Relaxed structures from a DFT study of an O vacancy holding one H in amorphous In-Ga-Zn oxide (In:Ga:Zn = 1:4:1)

They can include metastable forms and reference structures, such as a clean host or a free molecule. Learned potentials proposed many of the starting structures, and made any amorphous part.

A periodic cell (Ga48HIn12O101Zn12, charge +1), relaxed in r2SCAN:
174
Lattice="12.9088 0 0 0 12.9088 0 0 0 12.9088" pbc="T T T"
In 2.753 10.088 0.07
O 8.152 1.227 0.172
In 1.309 0.135 0.324
O 10.824 9.332 0.314
O 6.823 6.016 0.501
O 4.972 10.773 0.482
Ga 7.27 4.143 0.619
O 12.517 1.266 0.717
O 0.116 3.714 0.931
Zn 10.971 0.104 1.051
Ga 0.87 5.392 1.107
Ga 6.408 9.548 1.143
Ga 4.581 12.491 1.113
O 10.17 2.103 1.229
Ga 8.788 6.646 1.198
O 7.895 10.695 1.206
O 12.786 11.496 1.168
O 4.211 6.673 1.389
O 3.912 2.929 1.549
In 11.851 7.94 1.529
O 2.793 12.273 1.495
O 8.754 4.838 1.696
O 6.969 2.792 1.878
Ga 11.807 2.697 1.99
O 7.618 7.897 2.011
O 2.303 9.619 2.023
Ga 8.547 1.708 2.077
O 0.605 6.887 2.133
Ga 5.948 6.949 2.076
O 10.175 7.115 2.37
O 5.355 8.816 2.516
Ga 0.733 10.56 2.567
O 4.939 0.361 2.738
O 9.332 12.835 2.722
Ga 2.602 3.124 2.831
O 1.764 4.733 2.811
Zn 3.537 5.748 3.017
Ga 8.434 11.14 2.972
In 5.404 2.429 3.131
O 11.364 4.129 3.116
Ga 3.6 9.014 3.143
O 12.654 9.132 3.132
Ga 9.534 4.368 3.306
O 1.857 1.557 3.363
O 11.9 1.355 3.453
O 5.544 5.936 3.543
Zn 2.921 12.789 3.506
O 8.946 2.601 3.717
O 2.861 7.43 3.807
Ga 0.863 7.746 3.845
O 9.449 9.967 3.879
O 6.877 11.15 3.939
O 1.352 11.62 3.904
In 9.02 7.884 3.964
Ga 10.63 0.189 4.14
O 3.964 3.667 4.086
Zn 0.032 4.728 4.137
Zn 5.721 12.542 4.41
O 8.851 5.653 4.463
Zn 6.082 9.463 4.531
O 4.167 10.145 4.466
Ga 0.462 1.566 4.578
O 11.511 11.566 4.57
O 12.77 6.484 4.8
O 6.25 1.499 4.901
O 7.19 7.945 4.998
Ga 6.005 6.532 5.236
O 0.494 3.234 5.31
O 3.953 12.757 5.333
O 10.432 8.278 5.534
O 1.426 8.595 5.456
Ga 10.611 10.143 5.518
Ga 0.352 11.434 5.464
In 8.16 1.859 5.582
O 9.782 0.585 5.705
Ga 2.93 7.515 5.829
Ga 3.899 4.325 5.869
O 4.763 7.732 5.936
O 0.434 0.37 5.989
Ga 3.504 11.031 5.955
Ga 11.684 7.109 6.11
O 5.631 4.927 6.185
Ga 8.949 5.316 6.248
O 2.672 5.678 6.186
O 12.333 10.203 6.544
Zn 4.392 1.338 6.585
O 8.335 3.6 6.61
O 3.09 2.888 6.682
O 10.646 5.691 6.704
O 1.838 11.015 6.664
O 9.526 10.864 6.902
Ga 1.328 3.37 6.967
O 4.685 10.378 7.202
Ga 0.985 9.369 7.274
Ga 9.951 12.598 7.413
O 7.675 5.92 7.475
Ga 6.747 4.121 7.572
Zn 5.356 8.555 7.599
O 5.708 2.572 7.683
O 12.511 7.604 7.746
O 2.427 8.107 7.67
Ga 0.388 0.378 7.841
O 0.379 4.714 7.759
O 8.573 1 7.968
Zn 11.399 4.747 8.14
In 1.545 6.308 8.183
O 11.55 0.038 8.301
O 4.478 0.267 8.323
O 0.797 2.143 8.282
O 7.039 8.654 8.499
O 10.888 2.983 8.65
Ga 5.04 11.45 8.637
In 8.571 10.034 8.693
O 6.881 11.484 8.719
O 9.522 8.07 8.847
Ga 7.919 7.104 8.853
Ga 9.189 2.437 9.01
H 5.64 4.782 9.084
O 4.639 7.537 9.117
Ga 11.235 7.5 9.101
Ga 5.175 1.73 9.227
O 7.833 3.673 9.204
O 1.52 12.73 9.188
O 2.897 5.073 9.267
O 1.318 9.772 9.253
O 9.394 11.86 9.414
Ga 7.809 12.865 9.458
Ga 12.452 2.681 9.568
Ga 4.523 5.796 9.587
O 11.009 5.784 9.732
In 3.078 8.733 9.772
O 4.399 10.473 10.082
O 6.654 1.201 10.25
Zn 2.198 1.317 10.206
Ga 1.114 11.282 10.224
O 3.852 2.32 10.334
O 1.355 7.042 10.282
O 7.362 6.219 10.455
In 10.979 12.775 10.467
O 9.41 1.428 10.601
O 11.583 8.345 10.705
O 12.497 1.3 10.8
O 0.378 3.82 10.753
Ga 7.234 4.313 10.788
Zn 1.754 5.089 10.823
O 12.324 11.261 10.962
O 8.825 9.704 11.167
O 4.774 6.104 11.443
Zn 5.746 10.418 11.414
Ga 0.255 7.753 11.538
O 7.181 11.852 11.59
In 10.849 5.301 11.734
Ga 10.03 8.504 11.736
Ga 6.374 6.983 11.836
O 2.057 11.641 11.793
O 3.252 8.411 11.912
O 11.088 3.3 11.953
Ga 6.741 0.709 12.053
O 6.038 3.598 12.068
O 8.569 4.011 12.066
O 1.943 1.866 12.172
Ga 0.026 2.641 12.235
Ga 9.513 2.364 12.256
In 4.054 2.652 12.403
O 9.518 6.851 12.393
O 6.33 8.728 12.358
Ga 8.674 11.08 12.401
O 10.272 12.008 12.5
Ga 3.503 6.732 12.644
O 0.614 9.177 12.65
Ga 12.139 10.493 12.612
O 5.046 0.768 12.707
O 2.209 5.425 12.697
O 12.411 6.425 12.696

A periodic cell (Ga48HIn12O101Zn12, charge +1), relaxed in HSE06:
174
Lattice="12.9088 0 0 0 12.9088 0 0 0 12.9088" pbc="T T T"
In 2.755 10.082 0.045
O 8.162 1.242 0.169
In 1.317 0.129 0.307
O 10.867 9.319 0.325
O 6.817 6.003 0.508
O 4.965 10.768 0.485
Ga 7.279 4.137 0.611
O 12.543 1.264 0.72
O 0.134 3.706 0.93
Zn 10.992 0.109 1.015
Ga 0.868 5.388 1.104
Ga 6.407 9.542 1.146
O 12.81 11.49 1.148
Ga 4.577 12.481 1.118
O 10.193 2.081 1.215
Ga 8.775 6.649 1.208
O 7.892 10.687 1.221
O 4.208 6.713 1.364
O 3.926 2.922 1.546
O 2.789 12.295 1.484
In 11.836 7.923 1.556
O 8.763 4.844 1.687
O 6.99 2.796 1.879
Ga 11.818 2.693 1.984
O 7.597 7.89 2.006
O 2.323 9.643 1.998
Ga 8.566 1.711 2.069
Ga 5.936 6.951 2.072
O 0.56 6.848 2.163
O 10.149 7.135 2.383
O 5.352 8.823 2.521
Ga 0.754 10.565 2.548
O 4.916 0.348 2.746
O 9.314 12.842 2.745
Ga 2.635 3.121 2.847
O 1.8 4.728 2.8
Zn 3.505 5.797 2.979
Ga 8.426 11.143 2.985
In 5.423 2.405 3.111
O 11.383 4.137 3.091
Ga 3.597 9.033 3.136
O 12.681 9.133 3.109
Ga 9.559 4.39 3.289
O 1.857 1.573 3.383
O 11.903 1.36 3.453
O 5.495 5.944 3.531
Zn 2.917 12.804 3.504
O 8.995 2.623 3.686
O 2.835 7.463 3.794
Ga 0.848 7.749 3.858
O 9.437 9.965 3.891
O 1.353 11.616 3.896
In 9.015 7.887 3.985
O 6.878 11.149 3.953
Ga 10.634 0.191 4.134
O 3.993 3.594 4.108
Zn 0.034 4.744 4.131
Zn 5.733 12.558 4.422
O 8.878 5.649 4.469
Zn 6.08 9.46 4.511
O 4.16 10.151 4.465
Ga 0.457 1.577 4.582
O 11.507 11.57 4.569
O 6.346 1.488 4.812
O 12.754 6.493 4.814
O 7.175 7.92 4.979
Ga 5.972 6.527 5.221
O 0.478 3.244 5.309
O 3.964 12.765 5.357
In 8.204 1.889 5.516
O 10.433 8.284 5.535
O 1.418 8.583 5.468
Ga 10.614 10.147 5.516
Ga 0.354 11.438 5.454
O 9.798 0.606 5.703
Ga 2.919 7.505 5.827
Ga 3.899 4.31 5.86
O 4.748 7.732 5.927
O 0.428 0.371 5.987
Ga 3.509 11.034 5.952
Ga 11.669 7.107 6.128
O 5.624 4.93 6.185
O 2.679 5.671 6.162
Ga 8.945 5.305 6.251
O 12.338 10.209 6.533
O 8.319 3.591 6.593
O 1.841 11.012 6.645
Zn 4.275 1.321 6.656
O 3.055 2.903 6.694
O 10.63 5.695 6.727
O 9.531 10.879 6.898
Ga 1.296 3.389 6.967
O 4.678 10.384 7.207
Ga 0.989 9.375 7.262
Ga 9.95 12.613 7.4
O 7.685 5.895 7.492
Ga 6.74 4.102 7.562
Zn 5.349 8.556 7.591
O 5.676 2.575 7.687
O 2.415 8.098 7.67
Ga 0.363 0.392 7.837
O 0.376 4.744 7.756
O 12.49 7.612 7.756
O 8.593 0.981 7.993
Zn 11.4 4.763 8.166
In 1.542 6.319 8.197
O 11.535 0.036 8.307
O 0.746 2.156 8.262
O 4.47 0.263 8.366
O 7.053 8.645 8.457
Ga 5.046 11.446 8.64
O 10.871 3.006 8.681
In 8.568 10.03 8.652
O 6.885 11.476 8.708
Ga 7.92 7.101 8.849
O 9.516 8.079 8.853
Ga 9.184 2.423 9.028
H 5.642 4.793 9.097
O 4.626 7.548 9.11
Ga 11.228 7.517 9.115
Ga 5.2 1.728 9.241
O 7.813 3.644 9.205
O 1.341 9.792 9.235
O 1.495 12.752 9.187
O 2.894 5.096 9.275
O 9.386 11.822 9.44
Ga 7.819 12.841 9.456
Ga 12.428 2.655 9.583
Ga 4.519 5.811 9.587
O 11.012 5.805 9.756
In 3.082 8.75 9.76
O 4.411 10.469 10.08
Zn 2.222 1.31 10.219
Ga 1.111 11.29 10.213
O 6.671 1.172 10.253
O 1.329 7.039 10.277
O 3.881 2.304 10.357
O 7.363 6.221 10.458
In 10.968 12.748 10.47
O 9.428 1.423 10.612
O 0.398 3.78 10.746
O 11.577 8.352 10.719
O 12.461 1.288 10.818
Ga 7.233 4.316 10.781
Zn 1.733 5.092 10.821
O 12.329 11.256 10.963
O 8.814 9.677 11.216
O 4.776 6.117 11.438
Zn 5.747 10.407 11.425
Ga 0.245 7.741 11.543
O 7.184 11.839 11.606
In 10.841 5.313 11.745
Ga 6.379 6.973 11.848
Ga 10.039 8.503 11.764
O 2.057 11.635 11.782
O 3.253 8.422 11.883
O 11.095 3.325 11.97
Ga 6.763 0.693 12.057
O 6.042 3.606 12.065
O 8.569 4.007 12.056
O 1.955 1.85 12.169
Ga 9.525 2.372 12.25
Ga 0.032 2.635 12.237
In 4.081 2.623 12.414
O 9.524 6.851 12.415
O 6.316 8.713 12.371
Ga 8.674 11.068 12.415
O 10.265 11.999 12.499
Ga 3.501 6.75 12.621
O 0.645 9.17 12.625
Ga 12.175 10.47 12.606
O 5.078 0.761 12.731
O 2.191 5.47 12.691
O 12.399 6.427 12.704

A periodic cell (Ga48HIn12O101Zn12, charge -1), relaxed in r2SCAN:
174
Lattice="12.9088 0 0 0 12.9088 0 0 0 12.9088" pbc="T T T"
In 1.279 0.106 0.347
O 8.095 1.235 0.33
O 10.817 9.264 0.298
O 6.844 5.835 0.506
O 4.731 10.729 0.527
Ga 7.273 3.994 0.643
O 12.483 1.26 0.692
Ga 6.192 9.643 0.812
O 0.133 3.721 0.913
Ga 0.945 5.387 1.024
Zn 10.892 0.127 1.063
O 7.758 10.67 1.081
O 12.801 11.476 1.14
Ga 4.53 12.465 1.122
O 10.165 2.068 1.248
Ga 8.943 6.471 1.215
O 4.273 6.659 1.306
In 11.897 7.892 1.46
O 3.808 2.762 1.59
O 8.916 4.663 1.607
O 2.771 12.484 1.641
O 2.35 9.662 1.94
Ga 11.806 2.679 1.96
O 0.716 6.914 2.018
Ga 6.035 6.924 2.007
Ga 8.528 1.682 2.137
O 7.773 7.644 2.054
O 7.052 2.917 2.153
O 10.321 6.981 2.389
O 5.468 8.81 2.361
Ga 0.756 10.528 2.503
O 5.342 0.333 2.563
O 9.297 12.784 2.695
O 1.781 4.759 2.787
Ga 2.562 3.127 2.872
Zn 3.582 5.765 2.948
Ga 8.368 11.086 2.858
Ga 3.699 9.021 2.992
In 5.36 2.381 3.095
O 11.394 4.072 3.131
O 12.687 9.098 3.065
Ga 9.552 4.275 3.315
O 11.847 1.322 3.448
O 1.77 1.607 3.449
O 5.529 6.008 3.513
Zn 2.769 12.822 3.581
O 2.92 7.472 3.727
O 9.438 9.938 3.745
O 9.023 2.503 3.791
Ga 0.922 7.737 3.76
In 9.049 7.837 3.878
O 1.296 11.567 3.881
O 3.975 3.683 4.045
O 6.929 11.15 3.985
Ga 10.531 0.199 4.145
Zn 0.039 4.73 4.105
Zn 5.721 12.525 4.342
O 8.83 5.562 4.442
O 4.211 10.079 4.405
Zn 6.139 9.462 4.48
Ga 0.345 1.602 4.612
O 11.463 11.591 4.563
O 12.798 6.499 4.713
O 6.148 1.504 5.009
O 7.236 7.965 4.966
Ga 6.077 6.54 5.204
O 3.932 12.757 5.203
O 0.428 3.263 5.351
O 10.458 8.314 5.43
O 1.438 8.551 5.411
Ga 0.322 11.431 5.438
Ga 10.554 10.173 5.451
In 8.08 1.908 5.645
O 9.684 0.569 5.708
Ga 2.986 7.536 5.74
Ga 3.967 4.349 5.818
Ga 3.557 11.026 5.886
O 0.45 0.36 5.973
Ga 11.724 7.173 6.019
O 4.812 7.714 5.96
O 5.723 4.901 6.053
O 2.719 5.703 6.119
Ga 8.983 5.283 6.245
Zn 4.576 1.409 6.504
O 12.33 10.203 6.507
O 3.134 2.906 6.613
O 10.688 5.777 6.636
O 1.883 10.974 6.586
O 8.879 3.49 6.666
O 9.499 10.899 6.843
Ga 1.386 3.364 6.942
O 4.857 10.51 7.085
Ga 0.982 9.357 7.204
O 7.703 6.058 7.334
Ga 9.891 12.639 7.433
O 2.488 8.143 7.619
Zn 5.301 8.641 7.574
O 5.706 2.757 7.71
O 12.558 7.654 7.662
Ga 0.372 0.398 7.818
O 0.461 4.706 7.776
Ga 6.328 4.584 7.938
O 8.55 1.05 8
Zn 11.463 4.808 8.034
In 1.62 6.319 8.106
O 11.537 0.121 8.248
O 4.56 0.345 8.246
O 0.832 2.153 8.265
Ga 9.126 2.76 8.445
O 9.551 8.215 8.6
Ga 5.138 11.535 8.623
O 10.918 3.085 8.662
O 6.979 8.794 8.662
In 8.576 10.162 8.662
Ga 7.988 7.192 8.773
O 6.962 11.667 8.81
Ga 11.228 7.605 8.995
O 7.866 3.875 9.116
O 1.493 12.687 9.14
Ga 5.106 1.857 9.197
O 3.017 5.227 9.244
O 4.712 7.713 9.249
O 1.218 9.774 9.206
Ga 4.781 5.805 9.382
O 9.484 11.898 9.354
Ga 12.484 2.766 9.523
O 11.037 5.878 9.604
Ga 7.941 0.11 9.735
In 2.948 8.712 9.717
O 4.427 10.377 9.907
Zn 2.107 1.254 10.206
H 5.558 3.911 10.225
O 1.296 7.066 10.185
Ga 1.071 11.271 10.213
O 6.648 1.506 10.308
O 3.717 2.259 10.319
O 7.638 6.49 10.388
Zn 5.846 9.123 10.379
In 11.004 12.872 10.423
O 9.399 1.345 10.652
O 12.551 1.374 10.743
Ga 6.973 3.474 10.711
Zn 1.825 5.103 10.736
O 11.499 8.371 10.659
O 0.324 3.93 10.759
O 12.297 11.329 10.946
O 8.774 9.723 11.159
O 4.91 5.992 11.337
Ga 0.213 7.794 11.45
O 7.409 12.242 11.483
In 10.947 5.308 11.575
Ga 9.951 8.481 11.739
Ga 6.572 6.713 11.794
O 3.22 8.303 11.826
O 2.047 11.65 11.773
O 11.035 3.326 11.989
O 8.339 3.802 11.967
Ga 6.611 0.92 12.186
O 1.859 1.842 12.18
Ga 12.903 2.663 12.218
O 6.279 8.53 12.222
Ga 9.476 2.323 12.252
Ga 8.615 11.172 12.328
In 3.924 2.501 12.429
O 9.607 6.78 12.405
O 5.992 2.994 12.486
Ga 3.644 6.634 12.521
O 0.578 9.236 12.532
O 4.855 0.56 12.555
O 2.3 5.353 12.626
O 12.477 6.422 12.61
Ga 12.018 10.545 12.592
O 10.327 11.895 12.559
In 2.743 10.006 12.842

A periodic cell (Ga48HIn12O101Zn12, charge -1), relaxed in HSE06:
174
Lattice="12.9088 0 0 0 12.9088 0 0 0 12.9088" pbc="T T T"
In 1.289 0.103 0.341
O 8.107 1.243 0.333
O 10.854 9.245 0.304
O 6.838 5.82 0.507
O 4.725 10.726 0.532
Ga 7.271 3.979 0.639
O 12.505 1.26 0.699
Ga 6.186 9.642 0.812
O 0.136 3.72 0.908
Zn 10.912 0.127 1.047
Ga 0.944 5.381 1.021
O 7.753 10.665 1.09
O 12.823 11.473 1.125
Ga 4.531 12.457 1.13
O 10.184 2.056 1.238
Ga 8.928 6.462 1.22
O 4.274 6.686 1.282
In 11.882 7.871 1.479
O 3.822 2.759 1.589
O 8.912 4.66 1.609
O 2.774 12.504 1.637
O 2.361 9.678 1.918
Ga 11.816 2.675 1.958
O 0.676 6.877 2.042
Ga 6.023 6.92 2.004
Ga 8.547 1.684 2.128
O 7.757 7.624 2.059
O 7.058 2.904 2.15
O 10.297 6.988 2.393
O 5.462 8.813 2.361
Ga 0.767 10.526 2.488
O 5.334 0.327 2.569
O 9.29 12.787 2.709
O 1.813 4.75 2.776
Ga 2.591 3.121 2.883
Zn 3.548 5.809 2.91
Ga 8.366 11.088 2.864
Ga 3.694 9.038 2.987
O 12.704 9.094 3.042
In 5.375 2.365 3.088
O 11.402 4.069 3.12
Ga 9.565 4.284 3.308
O 11.845 1.325 3.456
O 1.766 1.62 3.458
O 5.485 6.013 3.503
Zn 2.754 12.829 3.585
O 2.896 7.501 3.715
O 9.428 9.931 3.746
O 9.037 2.513 3.772
Ga 0.905 7.736 3.771
In 9.036 7.838 3.883
O 1.287 11.562 3.872
O 6.933 11.151 3.991
Ga 10.531 0.198 4.147
O 3.997 3.616 4.069
Zn 0.034 4.735 4.113
Zn 5.727 12.531 4.348
O 8.849 5.557 4.447
O 4.205 10.089 4.399
Zn 6.136 9.463 4.462
Ga 0.344 1.606 4.616
O 11.454 11.591 4.565
O 12.777 6.503 4.723
O 7.219 7.946 4.949
O 6.175 1.502 5.003
Ga 6.039 6.544 5.189
O 3.934 12.761 5.207
O 0.427 3.263 5.354
O 10.453 8.314 5.422
O 1.426 8.536 5.42
Ga 10.552 10.171 5.449
Ga 0.32 11.431 5.431
In 8.098 1.916 5.6
O 9.68 0.576 5.707
Ga 2.975 7.534 5.737
Ga 3.964 4.342 5.815
O 4.797 7.729 5.949
Ga 3.561 11.032 5.884
O 0.441 0.357 5.973
Ga 11.707 7.171 6.032
O 5.709 4.92 6.058
O 2.727 5.705 6.103
Ga 8.979 5.282 6.249
Zn 4.568 1.415 6.515
O 12.332 10.204 6.495
O 3.121 2.919 6.627
O 8.862 3.483 6.648
O 1.883 10.965 6.566
O 10.673 5.781 6.659
O 9.499 10.905 6.838
Ga 1.375 3.373 6.947
O 4.858 10.521 7.082
Ga 0.98 9.359 7.197
O 7.711 6.048 7.351
Ga 9.888 12.642 7.434
O 2.475 8.138 7.619
Zn 5.295 8.65 7.57
O 5.692 2.768 7.718
O 12.536 7.664 7.667
Ga 0.36 0.41 7.815
O 0.467 4.733 7.758
Ga 6.325 4.586 7.945
O 8.573 1.042 8.025
Zn 11.475 4.827 8.059
In 1.626 6.326 8.113
O 11.531 0.12 8.249
O 4.577 0.347 8.255
O 0.796 2.165 8.258
Ga 9.122 2.763 8.416
O 9.544 8.222 8.609
In 8.57 10.162 8.636
Ga 5.152 11.537 8.619
O 10.904 3.105 8.674
O 6.982 8.796 8.656
Ga 7.985 7.195 8.778
O 6.973 11.664 8.817
Ga 11.22 7.616 9.005
O 7.865 3.863 9.109
O 1.476 12.704 9.14
Ga 5.122 1.857 9.204
O 3.01 5.244 9.249
O 4.701 7.722 9.239
O 1.239 9.794 9.193
Ga 4.773 5.817 9.385
O 9.49 11.872 9.356
Ga 12.456 2.744 9.536
O 11.049 5.894 9.628
Ga 7.96 0.099 9.746
In 2.948 8.725 9.705
O 4.433 10.377 9.892
Zn 2.122 1.258 10.209
H 5.565 3.906 10.238
O 1.284 7.077 10.179
Ga 1.072 11.28 10.208
O 6.665 1.5 10.31
O 3.74 2.244 10.338
O 7.634 6.509 10.396
Zn 5.841 9.118 10.376
In 11.005 12.847 10.418
O 9.421 1.308 10.684
Ga 6.986 3.46 10.706
O 0.338 3.897 10.749
Zn 1.804 5.113 10.735
O 11.495 8.377 10.666
O 12.526 1.365 10.757
O 12.303 11.324 10.946
O 8.775 9.709 11.199
O 4.909 6.003 11.332
Ga 0.207 7.794 11.45
O 7.428 12.243 11.493
In 10.944 5.318 11.586
Ga 6.568 6.708 11.802
O 3.225 8.322 11.803
Ga 9.959 8.478 11.759
O 2.048 11.649 11.77
O 11.039 3.344 11.99
O 8.338 3.786 11.968
Ga 6.631 0.919 12.187
O 1.869 1.83 12.18
Ga 9.49 2.323 12.248
Ga 0 2.659 12.217
O 6.268 8.524 12.228
Ga 8.622 11.165 12.341
In 3.943 2.463 12.438
O 9.611 6.778 12.42
O 5.998 2.977 12.487
Ga 3.641 6.655 12.501
O 0.6 9.24 12.507
O 4.883 0.546 12.57
O 2.284 5.398 12.62
O 12.469 6.428 12.609
Ga 12.04 10.532 12.589
O 10.338 11.87 12.576
In 2.746 10.008 12.825

A periodic cell (Ga48HIn12O101Zn12, charge +1), relaxed in r2SCAN:
174
Lattice="12.9088 0 0 0 12.9088 0 0 0 12.9088" pbc="T T T"
O 8.125 1.385 0.25
O 10.872 9.35 0.338
In 1.319 0.167 0.39
O 4.816 10.879 0.484
O 6.847 5.957 0.598
O 12.511 1.3 0.746
Ga 7.323 4.118 0.669
Ga 6.218 9.747 0.865
O 0.132 3.752 0.971
Zn 10.952 0.149 1.096
Ga 0.906 5.426 1.069
O 7.821 10.709 1.126
Ga 4.614 12.602 1.13
O 12.84 11.519 1.157
O 10.177 2.125 1.293
Ga 8.917 6.578 1.294
O 4.257 6.748 1.342
In 11.888 7.942 1.528
O 3.907 2.9 1.578
O 2.854 12.554 1.628
O 8.884 4.764 1.7
O 2.377 9.734 1.928
Ga 11.822 2.714 2.023
O 7.004 2.9 2.022
Ga 8.534 1.734 2.147
O 0.695 6.941 2.084
Ga 6.016 7.004 2.094
O 7.752 7.734 2.157
O 10.306 7.06 2.45
O 5.449 8.881 2.357
Ga 0.777 10.553 2.522
O 5.394 0.405 2.618
O 9.3 12.84 2.724
Ga 2.589 3.149 2.831
O 1.801 4.783 2.809
Zn 3.52 5.836 2.933
Ga 8.4 11.118 2.919
Ga 3.678 9.039 2.997
O 12.692 9.149 3.112
In 5.407 2.437 3.167
O 11.388 4.103 3.199
O 1.787 1.627 3.409
Ga 9.553 4.34 3.377
O 11.855 1.358 3.496
O 5.471 6.026 3.553
Zn 2.778 12.83 3.562
O 8.933 2.58 3.825
O 2.885 7.518 3.76
Ga 0.884 7.768 3.827
O 9.46 9.971 3.825
O 1.302 11.597 3.904
In 9.026 7.883 3.965
O 6.937 11.168 4.015
O 3.955 3.631 4.095
Ga 10.541 0.231 4.187
Zn 0.061 4.753 4.157
O 4.208 10.093 4.397
Zn 5.741 12.549 4.372
O 8.82 5.647 4.479
Zn 6.123 9.502 4.541
Ga 0.394 1.61 4.623
O 11.458 11.627 4.629
O 12.758 6.519 4.766
O 7.187 7.984 5.042
O 6.107 1.521 5.116
Ga 6 6.574 5.237
O 3.908 12.717 5.197
O 0.517 3.272 5.361
O 10.412 8.309 5.548
O 1.415 8.592 5.458
Ga 10.577 10.176 5.512
Ga 0.325 11.452 5.468
In 8.082 1.935 5.725
O 9.7 0.632 5.756
Ga 3.883 4.413 5.781
Ga 2.938 7.556 5.78
Ga 3.523 10.974 5.873
O 0.473 0.383 6.005
O 4.755 7.732 6
O 2.618 5.716 6.107
Ga 11.659 7.116 6.084
O 5.606 4.981 6.178
Ga 8.892 5.339 6.276
Zn 4.427 1.276 6.441
O 12.329 10.219 6.545
O 1.878 10.992 6.626
O 3.176 2.961 6.73
O 8.119 3.717 6.698
O 10.634 5.668 6.654
O 9.51 10.898 6.908
Ga 1.367 3.378 7.001
O 4.84 10.427 7.054
Ga 0.975 9.38 7.252
O 7.691 6.126 7.485
Ga 9.903 12.648 7.461
Zn 5.334 8.577 7.626
O 12.508 7.595 7.72
O 2.447 8.117 7.659
H 4.541 3.189 7.798
Ga 6.608 4.479 7.827
O 0.393 4.696 7.827
Ga 0.377 0.403 7.854
O 5.453 2.831 7.925
O 8.527 1.042 8.039
Zn 11.38 4.778 8.124
In 1.572 6.301 8.138
O 4.576 0.286 8.201
O 11.539 0.106 8.3
O 0.822 2.158 8.3
Ga 5.084 11.448 8.567
O 10.885 3.023 8.691
In 8.635 10.096 8.713
O 9.54 8.142 8.783
O 6.996 8.737 8.837
O 6.916 11.501 8.764
Ga 7.979 7.151 8.969
Ga 9.174 2.465 9.062
Ga 11.246 7.54 9.09
O 7.856 3.74 9.236
O 3.035 5.189 9.215
O 1.234 9.78 9.226
O 1.529 12.724 9.17
O 4.721 7.647 9.262
Ga 5.091 1.629 9.35
Ga 4.799 5.745 9.442
O 9.455 11.909 9.404
Ga 12.479 2.765 9.572
O 10.95 5.826 9.707
In 2.94 8.664 9.734
Ga 7.818 12.836 9.662
O 4.368 10.374 9.904
O 6.647 1.322 10.25
O 1.334 7.046 10.241
Ga 1.108 11.291 10.219
Zn 2.056 1.304 10.304
O 3.742 2.282 10.357
Zn 5.815 9.217 10.422
O 7.493 6.233 10.546
In 11.017 12.847 10.48
O 9.44 1.468 10.662
O 11.562 8.348 10.715
O 12.571 1.359 10.792
O 0.415 3.885 10.773
Ga 7.207 4.292 10.819
Zn 1.873 5.088 10.752
O 12.323 11.3 10.947
O 8.841 9.729 11.183
O 4.849 6.032 11.407
Ga 0.258 7.772 11.521
O 7.452 12.151 11.49
In 10.858 5.334 11.716
O 3.276 8.375 11.848
Ga 10.035 8.53 11.792
O 2.059 11.714 11.791
Ga 6.432 6.841 11.941
O 11.117 3.339 11.986
Ga 6.752 0.858 12.082
O 6.059 3.547 12.129
O 8.579 4.045 12.081
O 1.919 1.912 12.247
O 6.31 8.647 12.24
Ga 9.538 2.419 12.317
Ga 0.049 2.696 12.267
In 4.023 2.685 12.423
Ga 8.696 11.151 12.374
O 9.567 6.87 12.466
O 10.341 12.007 12.541
Ga 3.571 6.699 12.581
O 0.653 9.236 12.561
Ga 12.146 10.543 12.606
O 5.032 0.816 12.654
O 2.265 5.398 12.665
O 12.45 6.437 12.682
In 2.822 10.099 12.846
